Relaxed structures from a DFT study of the fcc Cu(111) / about 20 Å of melt-quenched TaN / fcc Cu(111) junction

They can include metastable forms and reference structures, such as a clean host or a free molecule. Learned potentials proposed many of the starting structures, and made any amorphous part.

The stack (Cu140N65Ta65), relaxed in r2SCAN under constraints:
270
Lattice="8.7588 0 0 2.1897 8.8496 0 0 0 53" pbc="T T F"
Cu 2.92 0 6.5
Cu 7.299 0 6.5
Cu 0.73 1.264 6.5
Cu 5.109 1.264 6.5
Cu 2.92 2.528 6.5
Cu 7.299 2.528 6.5
Cu 5.109 3.793 6.5
Cu 9.489 3.793 6.5
Cu 2.92 5.057 6.5
Cu 7.299 5.057 6.5
Cu 5.109 6.321 6.5
Cu 9.489 6.321 6.5
Cu 2.92 7.585 6.5
Cu 7.299 7.585 6.5
Cu 1.46 0 8.564
Cu 5.839 0 8.564
Cu 3.65 1.264 8.564
Cu 8.029 1.264 8.564
Cu 1.46 2.528 8.564
Cu 5.839 2.528 8.564
Cu 3.65 3.793 8.564
Cu 8.029 3.793 8.564
Cu 1.46 5.057 8.564
Cu 5.839 5.057 8.564
Cu 3.65 6.321 8.564
Cu 8.029 6.321 8.564
Cu 5.839 7.585 8.564
Cu 10.219 7.585 8.564
Cu 4.37 0.026 10.576
Cu 2.16 1.295 10.623
Cu 6.589 1.262 10.646
Cu 4.37 2.524 10.616
Cu 2.179 3.818 10.644
Cu 6.559 3.759 10.618
Cu 4.37 5.037 10.628
Cu 8.763 5.058 10.595
Cu 2.228 6.328 10.634
Cu 6.564 6.313 10.589
Cu 4.372 7.588 10.611
Cu 8.774 7.6 10.6
Cu 0.01 0.009 10.675
Cu 8.749 2.534 10.677
Cu 2.881 0.019 12.599
Cu 7.284 5 12.587
Cu 5.083 6.299 12.626
Cu 9.536 6.327 12.595
Cu 7.263 7.637 12.559
Cu 5.136 1.264 12.662
Cu 2.904 2.576 12.677
Cu 5.085 3.749 12.695
Cu 9.481 3.811 12.73
Cu 0.715 1.277 12.807
Cu 7.299 2.508 12.828
Cu 2.951 5.067 12.812
Cu 2.938 7.586 12.789
Cu 9.499 8.845 12.755
Cu 7.977 6.346 14.4
Cu 3.626 1.233 14.553
Cu 5.848 5.073 14.619
Cu 5.79 7.573 14.572
Cu 1.533 2.577 14.807
Cu 1.446 5.124 14.753
Cu 10.189 7.561 14.826
Cu 7.996 8.804 14.78
Cu 1.482 0.005 14.872
Cu 5.773 2.494 14.864
Cu 8.025 3.817 14.88
Cu 8.023 1.227 15.034
Cu 3.679 3.842 14.999
Cu 3.669 6.36 15.167
N 9.233 4.463 16.841
Ta 8.581 6.345 16.815
N 4.59 0.341 17.043
Ta 3.443 2.057 17.044
Ta 5.566 4.184 17.08
Ta 5.276 7.911 17.216
N 1.753 0.734 17.272
Ta 9.185 2.409 17.322
Ta 2.392 4.863 17.32
N 6.638 6.134 17.25
Ta 2.342 8.06 17.306
Ta 6.372 1.121 17.37
N 3.762 6.472 17.507
N 7.126 3.062 17.59
N 9.145 8.01 17.915
N 5.256 4.678 19.024
Ta 6.697 6.108 19.279
N 6.297 1.238 19.427
N 9.035 2.127 19.413
N 2.326 4.964 19.43
N 5.532 7.874 19.45
Ta 2.074 0.774 19.51
Ta 9.581 6.641 19.509
N 2.614 8.035 19.467
Ta 6.931 3.274 19.709
Ta 3.8 3.362 19.698
Ta 3.93 6.348 19.763
N 8.285 4.976 19.944
Ta 7.352 8.675 20.255
Ta 7.964 0.54 20.379
Ta 1.054 3.643 20.49
N 5.419 3.127 21.124
N 8.837 7.851 21.487
N 2.317 0.698 21.585
N 2.769 3.398 21.72
N 3.463 6.584 21.839
Ta 5.008 4.97 22.024
Ta 8.114 5.72 22.043
Ta 4.155 1.724 22.067
N 8.376 1.027 22.265
Ta 7.136 2.695 22.516
N 9.033 3.78 22.552
N 6.27 6.599 22.744
Ta 4.706 7.993 22.73
Ta 1.447 2.025 22.983
Ta 10.383 7.829 22.98
Ta 2.076 4.864 23.138
N 5.606 1.542 23.476
Ta 7.56 8.19 23.473
N 4.156 4.94 23.956
N 1.46 0.134 24.163
N 2.117 6.47 24.427
Ta 4.234 2.974 24.58
Ta 6.142 5.507 24.554
N 1.943 3.365 24.659
N 9.505 8.595 24.67
Ta 8.546 3.713 24.788
Ta 6.637 1.545 25.297
N 6.238 3.58 25.252
Ta 8.989 6.485 25.27
N 7.028 7.368 25.4
Ta 3.307 0.076 25.516
Ta 3.442 5.847 25.749
Ta 0.452 0.328 25.954
N 4.807 1.435 26.185
N 8.352 2.143 26.262
N 4.165 7.645 26.506
N 9.083 4.752 26.591
N 2.105 1.455 26.691
Ta 2.15 3.671 26.826
Ta 5.257 3.49 27.179
Ta 5.966 6.622 27.19
Ta 5.672 0.078 27.805
N 6.616 4.771 27.847
N 2.663 5.461 27.775
N 9.921 8.412 27.79
Ta 8.129 3.401 27.983
Ta 9.339 6.294 28.055
Ta 3.018 7.473 28.2
N 3.655 3.178 28.476
N 6.449 2.15 28.591
N 7.52 7.07 28.623
Ta 2.392 1.441 28.67
N 4.9 6.611 28.984
N 4.092 0.404 29.319
N 1.125 0.107 29.506
Ta 7.925 0.86 29.457
N 8.701 4.739 29.528
Ta 3.701 5 29.638
Ta 6.582 5.519 29.875
Ta 4.883 2.272 29.981
Ta 0.956 3.129 30.494
Ta 4.821 7.972 30.547
Ta 7.713 8.11 30.54
N 2.704 2.088 30.871
N 2.303 4.844 31.22
Ta 9.161 5.765 31.302
N 8.46 1.736 31.379
N 4.905 5.874 31.384
N 7.309 4.787 31.82
N 5.349 2.689 31.936
N 6.162 8.346 32.003
N 3.423 8.358 32.016
Ta 10.054 8.622 32.232
Ta 3.456 3.461 32.294
Ta 3.202 6.438 32.529
N 8.386 7.208 32.62
Ta 1.419 1.477 32.774
Ta 7.369 3.007 32.789
Ta 6.414 6.431 32.766
Ta 4.983 0.927 32.923
N 6.903 1.001 33.584
N 3.274 1.801 33.81
N 3.424 4.715 33.995
N 10.59 7.578 33.965
N 4.753 6.898 34.142
N 9.112 2.559 34.172
N 6.201 3.249 34.551
N 7.125 5.703 34.623
Ta 8.695 7.092 34.727
N 7.115 8.602 34.797
Ta 8.604 0.649 34.995
Ta 2.183 3.348 35.018
Ta 5.067 8.832 35.016
Ta 5.306 4.962 35.134
N 9.773 5.259 35.129
Ta 8.145 3.995 35.347
Ta 2.794 6.375 35.308
Ta 5.875 1.446 35.528
N 3.36 8.304 36.026
Cu 3.449 2.09 37.088
Cu 9.698 8.322 37.285
Cu 1.234 0.865 37.439
Cu 7.721 2.034 37.379
Cu 3.371 4.595 37.354
Cu 9.818 5.803 37.377
Cu 1.126 3.288 37.509
Cu 5.557 3.368 37.508
Cu 5.481 5.891 37.609
Cu 7.647 7.077 37.57
Cu 3.328 7.157 37.709
Cu 5.59 8.448 37.663
Cu 7.624 4.584 37.76
Cu 5.482 0.81 37.89
Cu 8.421 0.761 39.482
Cu 4.037 3.304 39.533
Cu 1.863 4.581 39.526
Cu 1.866 2.042 39.553
Cu 8.451 3.288 39.642
Cu 4.018 5.831 39.647
Cu 1.815 7.1 39.585
Cu 4.012 0.819 39.746
Cu 6.281 2.115 39.686
Cu 6.191 4.597 39.718
Cu 8.438 5.842 39.654
Cu 6.231 7.119 39.662
Cu 8.448 8.346 39.7
Cu 4.039 8.402 39.676
Cu 2.574 3.311 41.641
Cu 2.563 0.795 41.728
Cu 6.975 0.793 41.693
Cu 9.154 2.029 41.665
Cu 4.777 2.075 41.713
Cu 6.978 3.329 41.726
Cu 4.746 4.579 41.707
Cu 9.167 4.572 41.686
Cu 2.564 5.837 41.682
Cu 6.965 5.853 41.716
Cu 4.761 7.106 41.708
Cu 9.155 7.097 41.717
Cu 2.559 8.366 41.677
Cu 6.96 8.378 41.726
Cu 1.117 0.792 43.758
Cu 5.497 0.792 43.758
Cu 3.307 2.056 43.758
Cu 7.686 2.056 43.758
Cu 1.117 3.32 43.758
Cu 5.497 3.32 43.758
Cu 3.307 4.584 43.758
Cu 7.686 4.584 43.758
Cu 5.497 5.849 43.758
Cu 9.876 5.849 43.758
Cu 3.307 7.113 43.758
Cu 7.686 7.113 43.758
Cu 5.497 8.377 43.758
Cu 9.876 8.377 43.758
Cu 4.037 0.792 45.823
Cu 8.416 0.792 45.823
Cu 1.847 2.056 45.823
Cu 6.227 2.056 45.823
Cu 4.037 3.32 45.823
Cu 8.416 3.32 45.823
Cu 1.847 4.584 45.823
Cu 6.227 4.584 45.823
Cu 4.037 5.849 45.823
Cu 8.416 5.849 45.823
Cu 1.847 7.113 45.823
Cu 6.227 7.113 45.823
Cu 4.037 8.377 45.823
Cu 8.416 8.377 45.823

The stack (Cu140N65Ta65), relaxed in r2SCAN under constraints:
270
Lattice="8.7588 0 0 2.1897 8.8496 0 0 0 53" pbc="T T F"
Cu 2.92 0 6.5
Cu 7.299 0 6.5
Cu 0.73 1.264 6.5
Cu 5.109 1.264 6.5
Cu 2.92 2.528 6.5
Cu 7.299 2.528 6.5
Cu 5.109 3.793 6.5
Cu 9.489 3.793 6.5
Cu 2.92 5.057 6.5
Cu 7.299 5.057 6.5
Cu 5.109 6.321 6.5
Cu 9.489 6.321 6.5
Cu 2.92 7.585 6.5
Cu 7.299 7.585 6.5
Cu 1.46 0 8.564
Cu 5.839 0 8.564
Cu 3.65 1.264 8.564
Cu 8.029 1.264 8.564
Cu 1.46 2.528 8.564
Cu 5.839 2.528 8.564
Cu 3.65 3.793 8.564
Cu 8.029 3.793 8.564
Cu 1.46 5.057 8.564
Cu 5.839 5.057 8.564
Cu 3.65 6.321 8.564
Cu 8.029 6.321 8.564
Cu 5.839 7.585 8.564
Cu 10.219 7.585 8.564
Cu 0.022 0.003 10.64
Cu 4.354 0.053 10.554
Cu 2.177 1.288 10.642
Cu 6.57 1.251 10.623
Cu 4.355 2.563 10.649
Cu 6.535 3.745 10.587
Cu 8.774 5.041 10.604
Cu 2.232 6.321 10.607
Cu 6.566 6.303 10.589
Cu 8.777 7.577 10.583
Cu 8.752 2.527 10.661
Cu 2.187 3.809 10.66
Cu 4.39 5.056 10.696
Cu 4.403 7.583 10.664
Cu 7.26 4.93 12.532
Cu 7.23 7.693 12.48
Cu 9.568 6.302 12.598
Cu 2.917 0.024 12.697
Cu 5.089 1.314 12.657
Cu 7.268 2.475 12.719
Cu 2.948 7.566 12.72
Cu 9.495 8.82 12.66
Cu 0.733 1.266 12.761
Cu 2.904 2.551 12.76
Cu 5.111 3.787 12.85
Cu 9.501 3.774 12.761
Cu 2.935 5.053 12.781
Cu 5.17 6.302 12.811
Cu 7.889 6.349 14.203
Cu 7.967 8.825 14.624
Cu 3.677 1.244 14.743
Cu 7.97 3.758 14.7
Cu 7.999 1.265 14.783
Cu 10.178 7.622 14.764
Cu 3.67 8.807 14.763
Cu 1.487 2.475 14.924
Cu 3.683 3.839 14.928
Cu 1.355 5.071 14.861
Cu 3.634 6.297 14.869
Cu 5.77 7.609 14.946
Cu 5.809 2.425 14.996
Cu 5.897 5.063 15.01
Ta 8.108 6.71 16.534
N 9.279 5.027 16.793
N 9.873 7.738 16.786
N 1.743 2.033 16.891
N 6.54 5.339 16.957
Ta 3.013 7.474 17.108
Ta 2.165 3.989 17.235
Ta 6.73 0.705 17.298
Ta 3.55 1.051 17.424
Ta 5.654 3.54 17.394
N 7.212 8.25 17.584
N 7.489 2.684 17.945
N 3.848 3.007 18.088
N 3.037 5.85 18.194
Ta 5.714 6.83 18.161
N 4.274 8.586 18.331
Ta 0.58 1.68 18.524
Ta 8.09 4.697 18.474
N 1.098 3.669 19.148
N 7.661 0.387 19.155
N 8.883 6.272 19.647
Ta 7.91 8.318 19.688
Ta 6.818 2.256 19.924
Ta 2.031 5.454 19.878
Ta 4.248 2.398 20.024
Ta 2.908 0.152 20.321
Ta 5.518 4.964 20.28
N 6.023 7.056 20.324
N 1.278 1.406 20.497
N 3.581 4.237 20.743
N 7.379 4.168 20.65
N 2.727 7.077 20.834
Ta 8.53 0.143 20.986
Ta 9.146 3.11 21.246
Ta 7.865 6.032 21.527
N 8.801 8.006 21.599
N 3.684 1.524 21.902
N 7.612 1.767 21.973
N 9.852 4.916 22.006
Ta 4.403 7.024 22.08
Ta 5.782 0.824 22.491
Ta 2.82 3.416 22.489
N 5.622 5.438 22.48
Ta 10.313 6.841 22.622
Ta 6.573 3.623 22.751
N 2.849 8.629 22.955
Ta 3.12 0.464 23.542
Ta 8.428 1.478 24.048
Ta 9.076 4.585 24.031
N 6.399 2.096 24.241
Ta 4.249 4.838 24.194
Ta 6.369 6.559 24.21
N 7.098 8.631 24.239
N 2.326 4.065 24.526
N 10.335 6.413 24.553
Ta 3.367 7.64 24.772
Ta 8.781 7.615 25.057
N 1.977 0.733 25.241
N 8.735 2.965 25.422
N 7.851 5.729 25.365
N 8.145 0.118 25.466
Ta 2.876 2.542 25.709
Ta 6.795 3.841 25.654
Ta 5.371 1.251 25.931
N 4.664 3.553 25.971
Ta 2.045 5.483 26.335
Ta 4.828 5.847 26.721
N 3.178 7.182 26.832
N 8.111 8.192 26.976
N 6.712 2.266 27.207
Ta 4.529 8.791 27.165
N 2.01 3.62 27.27
Ta 8.196 5.968 27.433
Ta 10.236 8.309 27.429
N 3.886 1.359 27.616
Ta 8.805 2.915 27.595
N 6.45 4.87 27.555
N 0.689 1.021 28.022
Ta 5.049 3.089 28.321
N 5.412 7.375 28.309
N 10.24 6.358 28.36
N 4.142 5.053 28.607
Ta 7.165 8.558 28.814
N 8.736 4.477 28.923
Ta 2.225 4.38 29.248
Ta 6.065 5.762 29.413
Ta 3.422 6.999 29.364
Ta 2.271 1.39 29.464
Ta 8.166 0.589 29.926
N 3.601 2.895 30.009
N 6.146 3.553 30.148
Ta 9.134 6.364 30.186
N 8.399 8.403 30.522
N 3.668 0.333 30.604
Ta 8.254 3.336 30.597
N 0.97 1.678 31.02
Ta 5.44 1.685 30.981
N 2.209 7.597 30.988
N 7.383 5.634 31.12
N 1.339 4.68 31.233
N 4.804 6.514 31.161
Ta 6.699 7.607 31.611
N 7.341 1.49 31.739
Ta 2.894 3.246 31.884
Ta 5.599 4.633 31.943
Ta 4.008 8.694 31.942
Ta 3.017 5.952 32.267
Ta 9.431 8.254 32.452
N 4.862 2.838 32.772
Ta 8.507 5.238 32.941
Ta 9.004 2.133 33.048
N 2.348 1.694 33.163
N 5.595 8.026 33.343
N 10.089 6.52 33.366
N 0.255 0.042 33.587
Ta 4.32 1.121 33.838
N 6.474 5.003 33.805
N 9.556 3.779 34.175
N 3.698 6.025 34.348
N 7.439 2.208 34.414
N 8.111 8.697 34.381
Ta 4.559 4.194 34.548
Ta 6.949 7.043 34.705
Ta 3.958 7.972 34.756
Ta 1.798 5.409 34.989
Ta 7.649 0.473 35.132
Ta 2.286 2.516 35.138
N 8.469 5.858 35.129
Ta 7.583 3.959 35.293
N 3.093 0.575 35.496
Cu 5.595 2.698 36.967
Cu 5.64 5.179 37.043
Cu 3.401 3.937 37.13
Cu 5.626 7.653 37.078
Cu 1.092 0.163 37.195
Cu 7.833 6.361 37.235
Cu 3.412 6.455 37.182
Cu 5.678 0.042 37.25
Cu 3.455 1.359 37.28
Cu 10.038 7.609 37.257
Cu 1.11 2.644 37.441
Cu 7.7 1.418 37.502
Cu 9.968 5.068 37.497
Cu 7.729 3.861 37.73
Cu 4.926 3.899 39.24
Cu 2.679 0.08 39.285
Cu 4.908 1.367 39.278
Cu 2.732 2.628 39.328
Cu 4.877 6.423 39.263
Cu 7.042 7.693 39.283
Cu 7.068 0.038 39.414
Cu 0.509 1.332 39.449
Cu 2.749 5.148 39.375
Cu 9.249 6.408 39.403
Cu 2.705 7.671 39.366
Cu 7.039 5.229 39.476
Cu 7.033 2.576 39.567
Cu 9.276 3.872 39.565
Cu 4.15 0.108 41.393
Cu 1.994 1.361 41.438
Cu 4.185 2.633 41.397
Cu 4.184 5.162 41.414
Cu 1.974 6.407 41.439
Cu 6.323 6.456 41.448
Cu 4.16 7.687 41.42
Cu 8.51 7.668 41.445
Cu 8.534 0.073 41.465
Cu 6.324 1.318 41.485
Cu 8.545 2.599 41.516
Cu 2.016 3.883 41.468
Cu 6.336 3.905 41.475
Cu 8.53 5.161 41.501
Cu 1.242 0.087 43.51
Cu 5.622 0.087 43.51
Cu 3.432 1.352 43.51
Cu 7.811 1.352 43.51
Cu 1.242 2.616 43.51
Cu 5.622 2.616 43.51
Cu 3.432 3.88 43.51
Cu 7.811 3.88 43.51
Cu 5.622 5.144 43.51
Cu 10.001 5.144 43.51
Cu 3.432 6.409 43.51
Cu 7.811 6.409 43.51
Cu 5.622 7.673 43.51
Cu 10.001 7.673 43.51
Cu 2.702 0.087 45.575
Cu 7.081 0.087 45.575
Cu 0.512 1.352 45.575
Cu 4.892 1.352 45.575
Cu 2.702 2.616 45.575
Cu 7.081 2.616 45.575
Cu 4.892 3.88 45.575
Cu 9.271 3.88 45.575
Cu 2.702 5.144 45.575
Cu 7.081 5.144 45.575
Cu 4.892 6.409 45.575
Cu 9.271 6.409 45.575
Cu 2.702 7.673 45.575
Cu 7.081 7.673 45.575

The stack (Cu140N65Ta65), relaxed in r2SCAN under constraints:
270
Lattice="8.7588 0 0 2.1897 8.8496 0 0 0 53" pbc="T T F"
Cu 2.92 0 6.5
Cu 7.299 0 6.5
Cu 0.73 1.264 6.5
Cu 5.109 1.264 6.5
Cu 2.92 2.528 6.5
Cu 7.299 2.528 6.5
Cu 5.109 3.793 6.5
Cu 9.489 3.793 6.5
Cu 2.92 5.057 6.5
Cu 7.299 5.057 6.5
Cu 5.109 6.321 6.5
Cu 9.489 6.321 6.5
Cu 2.92 7.585 6.5
Cu 7.299 7.585 6.5
Cu 1.46 0 8.564
Cu 5.839 0 8.564
Cu 3.65 1.264 8.564
Cu 8.029 1.264 8.564
Cu 1.46 2.528 8.564
Cu 5.839 2.528 8.564
Cu 3.65 3.793 8.564
Cu 8.029 3.793 8.564
Cu 1.46 5.057 8.564
Cu 5.839 5.057 8.564
Cu 3.65 6.321 8.564
Cu 8.029 6.321 8.564
Cu 5.839 7.585 8.564
Cu 10.219 7.585 8.564
Cu 0.005 0.006 10.629
Cu 4.364 0.004 10.625
Cu 2.198 1.258 10.626
Cu 6.569 1.266 10.613
Cu 4.375 2.536 10.596
Cu 8.782 2.532 10.615
Cu 2.197 3.807 10.641
Cu 6.564 3.802 10.595
Cu 8.761 5.047 10.616
Cu 4.371 5.096 10.625
Cu 2.194 6.335 10.611
Cu 6.557 6.323 10.649
Cu 8.748 7.578 10.616
Cu 4.393 7.595 10.655
Cu 7.325 2.546 12.616
Cu 5.083 3.834 12.6
Cu 9.507 6.285 12.643
Cu 0.745 1.25 12.698
Cu 5.086 1.256 12.651
Cu 2.921 2.495 12.67
Cu 9.501 3.785 12.746
Cu 7.298 5.028 12.669
Cu 2.896 5.101 12.721
Cu 2.95 7.58 12.686
Cu 7.28 7.623 12.689
Cu 9.476 8.841 12.653
Cu 5.125 6.345 12.811
Cu 5.101 8.835 12.791
Cu 5.801 2.587 14.535
Cu 3.68 3.783 14.602
Cu 8.05 6.361 14.573
Cu 10.241 7.537 14.636
Cu 8.024 1.321 14.677
Cu 5.925 0.103 14.832
Cu 3.677 1.169 14.842
Cu 1.485 2.425 14.769
Cu 5.879 5.046 14.819
Cu 8.035 3.797 14.893
Cu 3.706 6.327 14.908
Cu 3.575 8.815 14.891
Cu 1.399 5.087 14.996
Cu 5.959 7.602 15.11
N 2.37 3.611 16.102
Ta 6.641 2.468 16.881
Ta 7.771 5.579 17
Ta 10.118 8.737 16.951
Ta 4.048 4.121 17.18
Ta 4.337 7.935 17.22
N 3.889 6.065 17.311
Ta 0.884 3.349 17.438
N 8.649 7.435 17.42
Ta 4.923 0.039 17.51
N 4.806 2.111 17.604
N 6.197 4.407 17.629
N 8.343 1.767 17.838
N 2.463 8.037 18.467
N 2.928 0.348 18.636
N 8.819 4.906 18.661
N 2.811 4.091 18.796
Ta 3.556 2.182 19.254
Ta 3.216 6.258 19.29
Ta 0.724 0.998 19.512
Ta 8.773 6.953 19.492
N 7.615 8.683 19.464
Ta 6.649 4.893 19.561
Ta 5.67 7.694 20.129
Ta 1.24 3.945 20.163
N 4.912 5.736 20.174
N 5.053 2.393 20.55
N 1.541 6.12 20.707
N 2.093 2.04 20.812
N 7.398 6.381 20.8
N 3.682 8.138 20.767
N 8.062 1.206 21.1
Ta 5.879 0.522 21.281
Ta 6.991 3.095 21.683
Ta 10.637 7.953 21.703
N 6.229 8.724 21.833
N 8.95 3.834 21.966
Ta 3.699 2.508 22.186
Ta 4.891 5.334 22.182
Ta 0.899 1.92 22.543
Ta 2.023 4.949 22.57
N 6.679 4.783 22.941
N 3.224 6.589 22.926
Ta 7.317 6.888 22.903
N 8.824 8.265 22.883
N 5.687 1.935 23.006
Ta 4.626 8.109 23.046
N 0.352 0.241 23.577
N 3.833 4.061 23.612
N 2.736 1.412 23.721
Ta 8.478 4.312 23.977
Ta 5.799 3.469 24.427
N 6.338 7.979 24.375
Ta 5.712 0.571 24.616
Ta 10.039 7.782 24.58
N 8.437 6.208 24.832
Ta 3.596 5.752 24.897
Ta 2.263 3.079 24.96
Ta 8.536 1.582 25.386
Ta 6.444 6.229 25.592
Ta 3.033 0.34 25.716
N 9.209 3.579 25.844
N 6.485 2.149 25.873
N 5.032 4.715 26.032
N 2.192 6.619 26.028
N 3.208 2.292 26.563
Ta 9.384 5.414 26.593
N 4.855 0.05 26.715
Ta 6.356 3.651 27.278
Ta 2.83 8.147 27.273
Ta 6.73 0.349 27.389
N 8.594 1.326 27.44
Ta 3.526 4.119 27.401
N 7.379 5.616 27.444
N 2.461 0.015 27.883
Ta 5.612 7.051 28.07
Ta 4.102 1.339 28.296
N 3.792 6.211 28.333
N 9.871 7.62 28.274
N 5.94 0.647 29.273
Ta 8.593 2.293 29.294
N 6.679 3.472 29.347
Ta 7.921 5.158 29.402
Ta 1.961 5.877 29.397
Ta 4.73 4.701 29.74
N 9.68 4.002 29.762
Ta 1.881 0.15 29.938
N 6.169 6.291 29.922
Ta 9.926 8.547 30.28
N 3.69 1.134 30.359
Ta 2.513 2.969 30.415
N 8.914 6.639 30.492
Ta 7.169 8.088 30.45
Ta 5.655 2.157 30.724
N 7.779 1.831 31.16
N 7.748 4.653 31.708
Ta 6.174 5.758 31.896
Ta 3.196 6.663 31.917
N 4.192 8.492 31.956
N 10.359 7.954 32.22
Ta 0.561 1.119 32.367
Ta 3.701 0.795 32.522
N 2.269 2.513 32.455
Ta 9.353 5.74 32.518
N 6.797 7.627 32.525
Ta 4.106 3.803 32.738
Ta 7.034 3.182 33.113
Ta 8.641 8.628 33.179
N 2.488 5.25 33.301
N 7.619 1.341 33.59
N 5.705 4.927 33.671
N 8.74 4.115 33.951
N 9.121 6.836 34.163
Ta 1.798 3.203 34.415
N 3.299 0.313 34.511
Ta 6.026 7.164 34.453
N 0.998 1.424 34.701
N 3.81 3.197 34.89
N 4.141 6.754 35.101
Ta 2.164 6.265 35.195
Ta 4.791 1.363 35.428
N 6.545 2.938 35.43
Ta 7.842 1.338 35.637
Ta 5.277 4.459 35.56
N 7.002 5.972 35.783
Ta 3.89 8.712 35.753
Ta 8.283 4.391 35.926
N 10.588 8.212 35.87
N 1.587 4.522 36.031
Ta 8.474 7.627 35.976
Cu 6.237 8.465 37.673
Cu 1.907 3.428 37.804
Cu 6.361 5.883 37.774
Cu 6.248 0.767 37.923
Cu 4.093 2.12 37.934
Cu 10.682 8.392 37.912
Cu 8.536 2.15 38.048
Cu 6.323 3.31 37.959
Cu 4.172 4.647 38.034
Cu 1.865 5.871 38.03
Cu 4.109 7.106 38.028
Cu 1.939 0.878 38.066
Cu 8.445 4.604 38.429
Cu 8.449 7.087 38.4
Cu 7.777 0.79 40.028
Cu 3.393 3.351 40.021
Cu 5.64 4.631 40.041
Cu 5.655 7.164 39.962
Cu 3.418 0.84 40.077
Cu 1.232 2.125 40.089
Cu 5.582 2.088 40.051
Cu 3.43 5.878 40.098
Cu 3.42 8.418 40.072
Cu 7.75 3.274 40.229
Cu 1.271 4.612 40.19
Cu 10.039 7.145 40.162
Cu 7.752 8.47 40.17
Cu 7.753 5.876 40.317
Cu 0.498 0.831 42.143
Cu 4.876 3.364 42.122
Cu 4.906 5.9 42.124
Cu 4.883 8.416 42.13
Cu 4.864 0.851 42.185
Cu 7.052 2.048 42.191
Cu 2.691 2.104 42.163
Cu 9.263 3.349 42.199
Cu 2.721 4.619 42.187
Cu 7.049 4.591 42.233
Cu 9.283 5.887 42.216
Cu 2.72 7.152 42.186
Cu 7.054 7.179 42.216
Cu 9.264 8.409 42.175
Cu 1.966 0.823 44.236
Cu 6.345 0.823 44.236
Cu 4.156 2.088 44.236
Cu 8.535 2.088 44.236
Cu 1.966 3.352 44.236
Cu 6.345 3.352 44.236
Cu 4.156 4.616 44.236
Cu 8.535 4.616 44.236
Cu 1.966 5.88 44.236
Cu 6.345 5.88 44.236
Cu 4.156 7.145 44.236
Cu 8.535 7.145 44.236
Cu 6.345 8.409 44.236
Cu 10.725 8.409 44.236
Cu 3.426 0.823 46.301
Cu 7.805 0.823 46.301
Cu 1.236 2.088 46.301
Cu 5.615 2.088 46.301
Cu 3.426 3.352 46.301
Cu 7.805 3.352 46.301
Cu 1.236 4.616 46.301
Cu 5.615 4.616 46.301
Cu 3.426 5.88 46.301
Cu 7.805 5.88 46.301
Cu 5.615 7.145 46.301
Cu 9.995 7.145 46.301
Cu 3.426 8.409 46.301
Cu 7.805 8.409 46.301
